Relaxed surfaces of IClCa5Ir2 (I4/mcm)

Miller indices refer to the conventional cell with roughly a = 7.7 Å, c = 16.6 Å. A slab's termination, or an adsorbate's site, needn't be the most stable one. Unless it was free, the lattice is the bulk crystal's, which may come from another functional.

A (001) slab (20 Ca, 4 Cl, 4 I and 8 Ir atoms), relaxed in r2SCAN with the first 14 atoms held:
36
Lattice="7.7219 0 0 0 7.7219 0 0 0 29.367" pbc="T T F"
Ca 0 0 11.654
Ir 4.78 0.919 11.654
Ir 0.919 2.942 11.654
Ca 3.861 3.861 11.654
Ir 6.803 4.78 11.654
Ir 2.942 6.803 11.654
Ca 2.578 1.283 13.569
Ca 6.439 2.578 13.569
Ca 1.283 5.144 13.569
Ca 5.144 6.439 13.569
I 0 0 15.798
Cl 3.861 0 15.798
Cl 0 3.861 15.798
I 3.861 3.861 15.798
Cl 3.861 0 7.696
Cl 0 3.861 7.696
I 0 0 8.24
I 3.861 3.861 8.24
Ca 2.546 1.315 9.596
Ca 6.407 2.546 9.596
Ca 1.315 5.176 9.596
Ca 5.176 6.407 9.596
Ca 5.137 1.276 18.023
Ca 1.276 2.585 18.023
Ca 6.446 5.137 18.023
Ca 2.585 6.446 18.023
Ca 0 0 19.887
Ir 2.933 0.928 19.923
Ir 6.794 2.933 19.923
Ca 3.861 3.861 19.887
Ir 0.928 4.789 19.923
Ir 4.789 6.794 19.923
Ca 5.204 1.343 21.743
Ca 1.343 2.518 21.743
Ca 6.379 5.204 21.743
Ca 2.518 6.379 21.743

A (312) slab (50 Ca, 10 Cl, 10 I and 20 Ir atoms), relaxed in r2SCAN with the first 26 atoms held:
90
Lattice="9.9246 0 0 -2.0914 21.2577 0 0 0 26.7316" pbc="T T F"
Ir 0.125 14.163 11.637
Ca 0.098 0.526 11.95
Ca 8.016 4.07 11.958
I 7.377 9.78 12.195
I 1.369 20.409 12.195
Ca 2.821 4.861 12.432
Ca 0.815 8.405 12.439
Ir -1.304 16.025 12.752
Ca 7.736 13.258 13.21
Ca 5.73 16.802 13.217
Ir 5.419 3.798 13.309
Ca 6.921 1.107 13.366
Cl 8.879 6.421 13.366
Ca 0.913 11.736 13.366
Cl 2.871 17.05 13.366
Ir 6.331 19.674 13.422
Ca 6.02 6.67 13.514
Ca 4.014 10.214 13.522
Ir 3.129 7.447 13.98
Ca 1.01 15.066 14.293
Ca -0.996 18.61 14.3
I 0.456 3.063 14.537
I 4.373 13.692 14.537
Ca 3.819 1.688 14.781
Ca 3.733 19.402 14.774
Ir 1.7 9.308 15.094
I 4.093 2.675 7.371
Ca 6.889 0.378 7.82
Ca 6.922 18.359 7.826
Ir 4.456 8.289 8.364
Cl 8.797 9.326 8.55
Ca 1.751 9.221 8.551
Ca 0.826 14.624 8.63
Cl 2.766 19.979 8.554
Ca 3.851 5.644 8.68
Ca 0.254 2.043 8.771
Ca 6.894 3.864 8.78
Ca -0.004 19.875 8.757
Ir -0.728 17.219 8.938
Ir 2.031 12.058 9.235
Ca 4.63 10.904 9.286
Ir 7.06 20.79 9.367
Ca 6.822 7.541 9.532
I 0.855 6.103 9.833
I 4.584 16.615 9.922
Ca -0.473 11.597 10.141
Ca 7.672 15.189 10.165
Ir 7.728 1.509 10.299
Cl 5.94 12.997 10.709
Ca 4.825 2.254 10.832
Cl 1.971 2.516 10.919
Ca 4.672 19.927 10.859
Ir 5.504 5.128 11.036
Ca 3.834 7.904 11.059
Ca 7.785 18.464 11.084
Ir 2.329 10.522 11.181
Ca 3.077 13.565 11.231
Ca 0.971 16.95 11.221
Ca 0.854 6.521 15.51
Ca 8.673 9.906 15.501
Ca 3.965 5.008 15.648
Ir -0.503 12.95 15.55
Ca 7.916 15.568 15.672
Ir 6.246 18.343 15.695
Cl -0.146 20.955 15.813
Ca 7.078 3.544 15.872
Ca 6.925 21.217 15.899
Cl 5.81 10.475 16.022
Ir 6.113 0.705 16.433
Ca 4.077 8.282 16.567
Ca 2.299 11.874 16.59
I 7.166 6.856 16.81
I 0.97 17.368 16.899
Ca 4.928 15.931 17.2
Ir 4.69 2.682 17.365
Ca 7.12 12.568 17.446
Ir -0.205 11.413 17.496
Ir 2.553 6.253 17.794
Ca 3.663 0.171 17.961
Ca 1.829 3.596 17.975
Ca 4.856 19.608 17.951
Ca 0.999 8.848 18.101
Ca 7.899 17.828 18.052
Cl 8.984 3.492 18.178
Cl 2.953 14.146 18.182
Ca 0.074 14.25 18.181
Ir 7.294 15.183 18.368
Ca 6.953 1.836 18.912
Ca 4.828 5.112 18.905
I 7.657 20.797 19.36

A (110) slab (20 Ca, 4 Cl, 4 I and 8 Ir atoms), relaxed in r2SCAN with the first 10 atoms held:
36
Lattice="9.9246 0 0 -3.9166 9.1191 0 0 0 25.9404" pbc="T T F"
Ir 4.506 6.839 11.539
Ca 3.102 1.226 12.055
Ca -0.098 3.334 12.055
Ca 0 0 12.97
I 6.464 2.28 12.97
Ca 3.004 4.56 12.97
I -0.456 6.839 12.97
Ca 6.106 5.785 13.886
Ca 2.906 7.893 13.886
Ir 1.502 2.28 14.401
Ca 3.115 4.736 7.431
I 6.56 2.309 7.65
Ca 3.182 1.23 8.522
Ca -0.222 3.147 8.468
Ir 4.298 6.591 9.07
Ca -3.034 7.493 9.842
Ca 7.895 0.203 9.85
Ir 2.302 3.398 10.014
Cl -1.786 4.881 10.059
Ca 5.23 4.19 10.152
Ca 1.805 6.306 10.235
Cl 1.042 9.013 10.178
Ir 0.842 1.312 10.304
Ir 3.846 5.872 15.636
Ca 8.726 1.746 15.706
Cl 7.963 4.454 15.763
Ca -1.69 8.75 15.788
Cl 5.135 0.322 15.881
Ir 5.306 7.958 15.927
Ca 3.887 2.933 16.098
Ca 0.975 4.762 16.09
Ir 1.294 2.032 16.871
Ca 6.186 5.79 17.418
Ca 2.782 7.706 17.472
I -0.361 6.869 18.29
Ca 0.111 0.176 18.509

A (312) slab (50 Ca, 10 Cl, 10 I and 20 Ir atoms), relaxed in r2SCAN with the first 28 atoms held:
90
Lattice="9.9246 0 0 -2.0914 21.2577 0 0 0 26.4946" pbc="T T F"
Ca 3.016 13.386 11.172
Ca 1.01 16.931 11.179
Ir 0.125 14.163 11.637
Ca 0.098 0.526 11.95
Ca 8.016 4.07 11.958
I 7.377 9.78 12.195
I 1.369 20.409 12.195
Ca 2.821 4.861 12.432
Ca 0.815 8.405 12.439
Ir -1.304 16.025 12.752
Ca 7.736 13.258 13.21
Ca 5.73 16.802 13.217
Ir 5.419 3.798 13.309
Ca 6.921 1.107 13.366
Cl 8.879 6.421 13.366
Ca 0.913 11.736 13.366
Cl 2.871 17.05 13.366
Ir 6.331 19.674 13.422
Ca 6.02 6.67 13.514
Ca 4.014 10.214 13.522
Ir 3.129 7.447 13.98
Ca 1.01 15.066 14.293
Ca -0.996 18.61 14.3
I 0.456 3.063 14.537
I 4.373 13.692 14.537
Ca 3.819 1.688 14.781
Ca 3.733 19.402 14.774
Ir 1.7 9.308 15.094
I 4.056 2.648 7.404
I 7.874 13.046 7.673
Ca 6.889 0.349 7.818
Ca 6.882 18.327 7.849
Ir 4.554 8.271 8.366
Ca 1.855 9.14 8.483
Cl 8.933 9.172 8.616
Ca 0.685 14.499 8.618
Cl 2.756 19.951 8.557
Ca 3.9 5.631 8.683
Ca -0.021 19.822 8.721
Ca 0.278 2.019 8.766
Ca 6.912 3.829 8.766
Ir -0.746 17.188 8.961
Ca 4.785 10.96 9.12
Ir 2.165 11.916 9.058
Ir 7.064 20.773 9.361
Ca 6.888 7.491 9.566
I 0.937 6.081 9.864
I 4.644 16.642 9.907
Ca -0.4 11.555 10.081
Ca 7.616 15.109 10.137
Ir 7.73 1.493 10.298
Ca 4.823 2.242 10.829
Cl 1.971 2.501 10.937
Ca 4.685 19.927 10.872
Ir 5.524 5.118 11.035
Cl 5.814 12.988 10.968
Ca 3.874 7.927 11.052
Ir 2.327 10.512 11.134
Ca 7.799 18.443 11.091
Ca 0.842 6.528 15.512
Ca 8.683 9.898 15.5
Ca 3.944 5.003 15.64
Ir -0.492 12.94 15.554
Ca 7.91 15.561 15.667
Ir 6.243 18.347 15.717
Cl -0.173 20.973 15.816
Ca 7.063 3.532 15.877
Ca 6.898 21.192 15.909
Cl 5.833 10.452 15.987
Ir 6.089 0.692 16.441
Ca 4.083 8.291 16.559
Ca 2.277 11.885 16.583
I 7.241 6.854 16.841
I 0.993 17.344 16.894
Ca 4.909 15.903 17.186
Ir 4.68 2.713 17.379
Ca 7.108 12.544 17.437
Ir -0.225 11.4 17.516
Ir 2.552 6.277 17.786
Ca 3.661 0.181 17.923
Ca 1.841 3.624 18.022
Ca 4.752 19.566 17.962
Ca 1.002 8.855 18.105
Ca 7.874 17.789 18.071
Cl 9.018 3.334 18.247
Cl 2.936 14.128 18.2
Ca 0.055 14.236 18.181
Ir 7.272 15.159 18.36
Ca 4.837 5.18 18.892
Ca 6.853 1.855 18.951

A (114) slab (40 Ca, 8 Cl, 8 I and 16 Ir atoms), relaxed in r2SCAN with the first 26 atoms held:
72
Lattice="10.9204 0 0 5.4602 13.7091 0 0 0 28.2235" pbc="T T F"
Ca 2.73 2.548 11.783
Ca 13.65 9.592 12.032
Cl 2.73 5.341 12.461
Cl 8.19 5.341 12.461
Ir 12.351 12.195 12.461
Ir 14.95 12.195 12.461
Ca 8.19 1.089 12.89
Ca 8.19 8.133 13.139
Ir 8.19 11.16 13.247
Ca 6.376 13.353 13.987
Ca 10.005 13.353 13.987
I 5.46 3.166 14.112
I 10.92 3.166 14.112
Ca 5.46 10.02 14.112
Ca 10.92 10.02 14.112
Ca 4.545 6.688 14.236
Ca 11.836 6.688 14.236
Ir 13.65 8.88 14.977
Ca 13.65 11.908 15.084
Ca 8.19 5.242 15.333
Cl 2.73 0.991 15.762
Cl 8.19 0.991 15.762
Ir 6.891 7.846 15.762
Ir 9.489 7.846 15.762
Ca 8.19 10.449 16.191
Ca 2.73 3.783 16.44
Ca 10.938 4.696 7.362
Ca 6.229 2.802 7.65
Ca 9.907 1.528 7.781
I 5.445 12.173 7.815
Ca 2.664 0.292 8.721
Ir 8.568 3.941 8.691
Ca 8.141 6.712 8.903
Cl 8.272 9.497 9.101
Ir 1.364 2.877 9.192
Cl 12.638 10.016 9.275
Ir 3.951 2.793 9.36
Ca 3.005 5.308 9.604
Ca 13.675 12.457 9.818
Ir 8.184 1.796 10.034
Ca 5.471 0.649 10.688
I 5.392 7.427 10.687
Ca 10.928 0.629 10.838
Ca 6.397 3.993 10.778
Ca 10.23 4.101 10.83
Ca 10.149 10.897 10.798
Ca 6.457 10.994 10.84
I 10.848 7.498 11.191
Ir 8.254 13.157 11.641
Ir 13.577 6.879 16.56
I 5.505 12.375 17.196
I 10.944 12.805 17.272
Ca 10.218 2.182 17.4
Ca 6.392 2.388 17.412
Ca 10.913 5.647 17.359
Ca 4.459 9.077 17.383
Ca 11.672 9.087 17.447
Ca 5.47 5.746 17.6
Ir 8.224 4.523 18.165
Ca 8.16 7.575 18.426
Ca 3.033 1.021 18.612
Ir 3.942 3.531 18.862
Cl 9.179 10.057 18.907
Ir 12.269 3.426 19.037
Cl 13.511 10.579 19.089
Ca 13.437 13.358 19.386
Ir 8.555 2.386 19.539
Ca 2.711 6.053 19.477
I 5.397 7.781 20.269
Ca 9.961 4.744 20.438
Ca 6.221 3.531 20.547
Ca 10.924 1.556 20.828

A (101) slab (40 Ca, 8 Cl, 8 I and 16 Ir atoms), relaxed in r2SCAN:
72
Lattice="9.9246 0 0 -3.9166 14.2272 0 0 0 29.0191" pbc="T T F"
Ca 2.761 10.723 7.602
Ca -0.767 7.194 7.942
Ca 5.989 0.178 8.059
Ir 8.282 1.513 8.622
Ir 1.319 8.77 8.842
Ca 7.048 4.049 9.027
Cl 5.042 6.096 9.006
Ca -0.348 11.156 9.122
Cl -2.036 13.407 9.222
I 3.955 2.453 9.337
I 6.36 9.826 9.429
Ca 2.249 6.221 9.465
Ca 5.094 13.206 9.457
Ir 2.188 12.329 10.034
Ca 0.177 2.892 10.294
Ir -0.696 5.604 10.306
Ca 3.139 9.781 10.831
Ca 7.013 1.305 11.065
Ca 6.732 6.865 11.232
Ca -0.092 8.343 11.165
Ca -0.096 13.98 11.319
Ir 7.777 4.195 11.892
Ir 0.717 11.257 11.87
Ca 4.855 3.528 12.49
Cl 1.977 3.205 12.613
I 3.573 6.793 12.626
Ca -2.214 10.692 12.556
I -3.784 14.032 12.68
Ca 3.014 12.672 12.938
Ca 0.242 5.459 13.037
Cl 4.833 10.47 12.975
Ir 5.398 0.892 13.706
Ir -1.503 8.016 13.708
Ca 8.034 2.199 14.169
Ca 1.08 9.382 14.186
Ca 6.967 5.462 14.477
Ca -0.047 12.571 14.542
Ca 2.804 1.607 14.85
Ca 5.841 8.651 14.833
Ir 5.439 2.914 15.313
Ir -1.501 10.017 15.311
Cl 2.087 7.563 16.044
Ca -3.246 12.574 15.982
Ca 3.906 5.361 16.081
I 0.78 4.001 16.339
Cl 8.86 0.6 16.406
I 3.348 11.239 16.393
Ca 5.982 0.278 16.529
Ca -0.79 7.341 16.463
Ir 6.203 6.775 17.149
Ir -0.856 13.838 17.128
Ca 7.016 4.053 17.7
Ca 0.188 11.168 17.788
Ca 7.012 9.69 17.854
Ca 3.824 2.501 17.954
Ca 3.782 8.252 18.188
Ca 0.736 0.914 18.725
Ir -2.308 12.429 18.713
Ir 4.733 5.704 18.985
Ca 1.826 4.826 19.562
I 0.561 8.206 19.591
Ca 4.672 11.812 19.554
I 6.882 1.352 19.683
Cl -0.968 4.626 19.797
Ca 7.268 6.877 19.897
Cl 1.878 11.937 20.013
Ca -0.127 13.984 19.992
Ir 5.601 9.263 20.177
Ir 2.556 2.293 20.397
Ca 4.848 3.627 20.96
Ca -2.237 10.839 21.077
Ca 4.159 7.31 21.418

A (301) slab (50 Ca, 10 Cl, 10 I and 20 Ir atoms), relaxed in r2SCAN with the first 33 atoms held:
90
Lattice="7.7219 0 0 -3.8609 25.1609 0 0 0 27.4474" pbc="T T F"
Ir -0.919 7.738 11.399
Cl 0 3.502 11.671
I 3.861 3.502 11.671
Ir 2.942 24.427 11.943
Ca -1.283 14.091 12.017
Ca -2.578 22.479 12.009
Ca 3.861 7.597 12.307
Ca 1.283 1.104 12.597
Ca -1.283 17.876 12.605
Ir 0.919 15.927 12.671
Cl 0 11.692 12.943
I 3.861 11.692 12.943
Ir 0.919 7.456 13.215
Ca 6.439 5.507 13.281
Ca 1.283 22.28 13.289
Ca 3.861 15.786 13.579
Ca 5.144 0.905 13.877
Ca -1.283 9.293 13.869
Ir -0.919 24.117 13.943
Cl 0 19.881 14.215
I 3.861 19.881 14.215
Ir -0.919 15.646 14.486
Ca 2.578 5.309 14.56
Ca 1.283 13.697 14.553
Ca 3.861 23.976 14.85
Ca 2.578 9.094 15.148
Ca 1.283 17.482 15.14
Ir 4.78 7.146 15.214
I 0 2.91 15.486
Cl 3.861 2.91 15.486
Ca 5.144 13.498 15.832
Ca -1.283 21.886 15.824
Ir 0.919 23.835 15.758
Ca 1.86 17.185 6.863
Cl 3.378 3.576 7.159
Ca 3.476 9.434 7.651
I -0.409 4.263 8.05
Ca 4.823 14.715 8.18
Ca -0.042 7.609 8.324
Ca -1.332 23.132 8.349
Ir 0.708 24.87 8.409
Ca 2.463 1.465 8.505
Ca 4.365 5.498 8.676
Cl 3.839 12.115 8.67
Ca -2.746 18.439 8.896
I -0.018 12.639 9.231
Ir 2.931 16.482 9.154
Ca 2.596 23.043 9.361
Ir 2.69 7.798 9.564
Ir 5.149 8.014 9.647
Ca 6.522 1.416 9.726
Ca 0.051 16.189 9.796
Ir -2.897 24.692 10.215
Ca 5.53 10.549 10.337
Cl 3.735 20.535 10.263
I -0.14 20.635 10.407
Ir 4.868 16.207 10.739
Ca 1.232 5.717 10.813
Ca 2.548 14.154 10.803
Ca 0.021 24.64 11.071
Ca 1.27 9.635 11.198
Ca 2.451 18.173 11.344
Ca 0.047 7.007 16.059
Ca 2.629 0.663 16.324
Ir 2.826 15.384 16.447
Ca -2.568 17.413 16.377
I 0.097 10.811 16.81
Cl 3.891 11.129 16.833
Ca 2.174 21.033 16.814
Ca 5.212 4.807 17.035
Ir 3.084 6.809 17.156
Ca -0.08 15.358 17.359
Ir 2.602 23.557 17.494
Ca 5.225 8.754 17.593
Ir -2.655 23.737 17.579
I 0.02 18.925 17.935
Ir 4.747 15.131 18.076
Ca 2.739 13.186 18.355
Ca 1.241 4.816 18.516
Cl 3.878 19.449 18.456
Ir -0.889 6.642 18.64
Ca 7.381 0.79 18.708
Ca 0.068 23.925 18.796
Ca 1.325 8.32 18.923
Ca 2.828 16.9 18.996
I 4.503 2.17 19.126
Ca 4.29 22.085 19.471
Ca 4.408 6.374 19.879
Cl 0.733 2.756 20.134
Ca -1.848 14.492 20.357

A (001) slab (20 Ca, 4 Cl, 4 I and 8 Ir atoms), relaxed in r2SCAN:
36
Lattice="7.7219 0 0 0 7.7219 0 0 0 31.5953" pbc="T T F"
Cl 0 3.861 7.707
I 0 0 8.149
Ca 1.269 2.579 9.711
Ca 6.452 5.143 9.711
Ca 5.237 1.353 9.797
Ca 2.485 6.369 9.797
Ca 0 0 11.597
Ir 2.968 0.929 11.644
Ir 4.754 6.793 11.644
Ir 6.797 2.948 11.731
Ca 3.861 3.861 11.695
Ir 0.925 4.773 11.731
Ca 5.15 1.264 13.569
Ca 1.282 2.552 13.584
Ca 6.44 5.17 13.584
Ca 2.572 6.458 13.569
I 0 0 15.803
Cl 3.861 0 15.801
Cl 0 3.861 15.795
I 3.861 3.861 15.792
Ca 2.579 1.309 18.011
Ca 6.432 2.597 18.026
Ca 1.289 5.125 18.026
Ca 5.143 6.413 18.011
Ca 0 0 19.9
Ir 4.786 0.913 19.864
Ir 2.936 6.809 19.864
Ir 0.893 2.932 19.952
Ca 3.861 3.861 19.998
Ir 6.829 4.79 19.952
Ca 6.346 2.508 21.799
Ca 1.376 5.214 21.799
Ca 2.591 1.282 21.885
Ca 5.13 6.44 21.885
I 3.861 3.861 23.447
Cl 3.861 0 23.888

A (112) slab (30 Ca, 6 Cl, 6 I and 12 Ir atoms), relaxed in r2SCAN with the first 18 atoms held:
54
Lattice="9.9246 0 0 0 10.9204 0 0 0 27.793" pbc="T T F"
Ca 4.817 8.19 12.07
Ca 6.921 0 12.359
Cl 1.958 2.73 12.359
Ca 6.921 5.46 12.359
Cl 1.958 8.19 12.359
Ca 9.024 2.73 12.648
Ca 3.819 0.916 13.585
Ir 6.133 2.73 13.554
Ca 3.819 4.545 13.585
Ca 8.016 8.19 14.177
I 0.456 0 14.639
I 0.456 5.46 14.639
Ir 5.419 6.891 14.639
Ir 5.419 9.489 14.639
Ca 2.821 8.19 15.1
Ca 7.018 0.916 15.692
Ir 4.704 2.73 15.723
Ca 7.018 4.545 15.692
Ca 7.512 2.73 7.585
Ca 9.701 5.843 7.729
Ca 9.701 10.537 7.729
Cl 4.873 8.19 7.784
Cl 4.868 2.73 7.901
Ca 2.348 8.19 8.93
Ca 6.688 6.421 9.098
Ca 6.688 9.959 9.098
Ir 9.345 8.19 9.223
Ca 1.114 2.73 9.633
Ir 8.496 1.426 9.919
Ir 8.496 4.034 9.919
I 3.567 5.465 10.285
I 3.567 10.915 10.285
Ca 5.845 2.73 10.553
Ca 0.12 6.288 11.171
Ir 7.678 8.19 11.167
Ca 0.12 10.093 11.171
Ca 1.784 2.73 16.387
Cl 8.923 2.73 16.809
Ca 3.87 5.492 16.913
Ca 3.87 10.889 16.913
Cl 8.89 8.19 16.981
Ca 6.079 8.19 17.299
Ir 3.238 8.19 18.005
Ca 0.668 6.294 18.356
Ca 0.668 10.087 18.356
Ca 5.029 2.73 18.68
Ir 2.412 1.448 18.843
Ir 2.412 4.012 18.843
I 7.45 0.339 19.326
I 7.45 5.122 19.326
Ca 9.906 2.73 19.5
Ir 1.827 8.19 20.014
Ca 3.528 6.125 20.373
Ca 3.528 10.255 20.373

A (114) slab (40 Ca, 8 Cl, 8 I and 16 Ir atoms), relaxed in r2SCAN with the first 34 atoms held:
72
Lattice="10.9204 0 0 5.4602 13.7091 0 0 0 29.7494" pbc="T T F"
Ca 4.545 8.343 12.337
Ca 11.836 8.343 12.337
Ca 5.46 5.01 12.461
Ca 10.92 5.01 12.461
I 5.46 11.865 12.461
I 10.92 11.865 12.461
Ca 6.376 1.677 12.586
Ca 10.005 1.677 12.586
Ir 8.19 3.87 13.326
Ca 8.19 6.898 13.434
Ca 2.73 0.232 13.683
Ir 1.431 2.835 14.112
Ir 4.029 2.835 14.112
Cl 8.19 9.69 14.112
Cl 13.65 9.69 14.112
Ca 2.73 5.439 14.541
Ca 13.65 12.482 14.79
Ir 8.19 1.801 14.897
Ca 6.376 3.993 15.638
Ca 10.005 3.993 15.638
Ca 5.46 0.661 15.762
Ca 10.92 0.661 15.762
I 5.46 7.515 15.762
I 10.92 7.515 15.762
Ca 6.376 11.037 15.887
Ca 10.005 11.037 15.887
Ir 8.19 13.23 16.627
Ca 2.73 2.548 16.735
Ca 13.65 9.592 16.984
Cl 2.73 5.341 17.413
Cl 8.19 5.341 17.413
Ir 12.351 12.195 17.413
Ir 14.95 12.195 17.413
Ca 8.19 1.089 17.842
Cl 8.19 4.824 7.53
Ca 8.19 7.337 8.177
Ca 5.095 9.276 9.002
Ca 11.285 9.276 9.002
Ca 4.614 5.989 9.387
Ca 11.766 5.989 9.387
I 5.435 2.908 9.626
I 10.945 2.908 9.626
Ir 13.65 8.364 10.204
Ca 8.19 4.581 10.326
Ir 6.896 7.391 10.714
Ir 9.485 7.391 10.714
Cl 8.19 0.278 10.837
Ca 13.65 11.265 10.926
Cl 2.73 0.274 10.964
Ca 8.19 9.888 11.308
Ca 2.73 3.001 11.417
Ir 2.73 6.164 11.595
Ca 8.19 8.152 17.814
Ir 8.19 11.2 18.199
I 5.459 3.06 18.822
I 10.921 3.06 18.822
Ca 6.284 13.345 18.894
Ca 10.097 13.345 18.894
Ca 5.422 9.973 19.044
Ca 10.959 9.973 19.044
Ca 4.621 6.481 19.222
Ca 11.76 6.481 19.222
Ir 13.65 8.975 19.818
Ca 13.65 11.948 20.127
Ca 8.19 5.46 20.289
Ir 6.897 7.908 20.32
Ir 9.484 7.908 20.32
Cl 8.19 0.883 20.661
Ca 8.19 10.358 21.063
Ir 13.65 6.931 21.199
Ca 4.778 8.376 22.154
Ca 11.602 8.376 22.154

A (105) slab (40 Ca, 8 Cl, 8 I and 16 Ir atoms), relaxed in r2SCAN with the first 34 atoms held:
72
Lattice="7.7219 0 0 -3.8609 21.0085 0 0 0 29.2204" pbc="T T F"
Ca 6.439 6.394 12.061
I 0 12 12.079
Cl 3.861 12 12.079
Ca -1.283 17.606 12.098
Ir 6.803 0.566 12.478
Ca 2.578 5.204 12.572
Ca 0 20.73 12.841
Ca 1.283 15.248 13.11
Ir -2.942 19.886 13.203
Ca 5.144 2.846 13.584
Cl 0 8.452 13.602
I 3.861 8.452 13.602
Ca -2.578 14.058 13.621
Ir 0.919 18.026 14.002
Ca 1.283 1.656 14.095
Ca 3.861 17.182 14.364
Ca 2.578 11.7 14.633
Ir -0.919 16.338 14.726
I 0 4.904 15.126
Cl 3.861 4.904 15.126
Ca -1.283 10.51 15.144
Ca 2.578 20.307 15.107
Ir 2.942 14.479 15.525
Ca -1.283 19.117 15.618
Ca 0 13.634 15.887
Ca 1.283 8.152 16.156
Ir 4.78 12.79 16.249
Cl 0 1.356 16.649
I 3.861 1.356 16.649
Ca 1.283 16.759 16.63
Ca 5.144 6.962 16.667
Ir 0.919 10.931 17.048
Ca -2.578 15.569 17.141
Ca 3.861 10.087 17.41
Cl 4.093 5.363 7.229
I 0.073 2.03 8.019
Ca 6.429 4.998 8.67
Ca 2.589 3.898 9.065
I -0.023 19.56 9.44
Ca 3.834 6.894 9.535
Ir -1.029 7.764 9.784
Ca 5.259 1.313 10.133
Ir 0.959 6.053 10.304
Ca 1.375 0.253 10.604
Cl 0.407 16.06 10.662
Ca 5.369 9.98 10.895
Ir 4.822 4.089 10.984
Ca 1.088 8.872 11.043
I 4.021 15.826 11.156
Ca 0.03 3.283 11.296
Ca 2.413 18.611 11.583
Ir 2.957 2.458 11.698
Ca 2.62 4.538 17.723
Ir -0.918 9.177 17.675
Ca 6.313 3.414 18.036
I 3.796 18.846 18.035
Ca 2.523 13.132 18.073
Cl -0.047 18.773 18.237
Ir 2.995 7.397 18.622
Ca -1.283 11.969 18.691
Ca 0.021 6.452 18.831
Ca 1.017 1.01 19.222
Ca 1.452 20.874 19.326
Ir 4.811 5.688 19.37
Ca 1.244 9.601 19.672
Ir 0.933 3.771 19.908
Ca 5.316 8.531 20.146
Ir 6.545 2.107 20.368
Ca 3.79 2.939 20.636
Ca 2.516 6.027 21.08
Cl -0.873 10.709 21.207
Ca 6.56 4.735 21.553
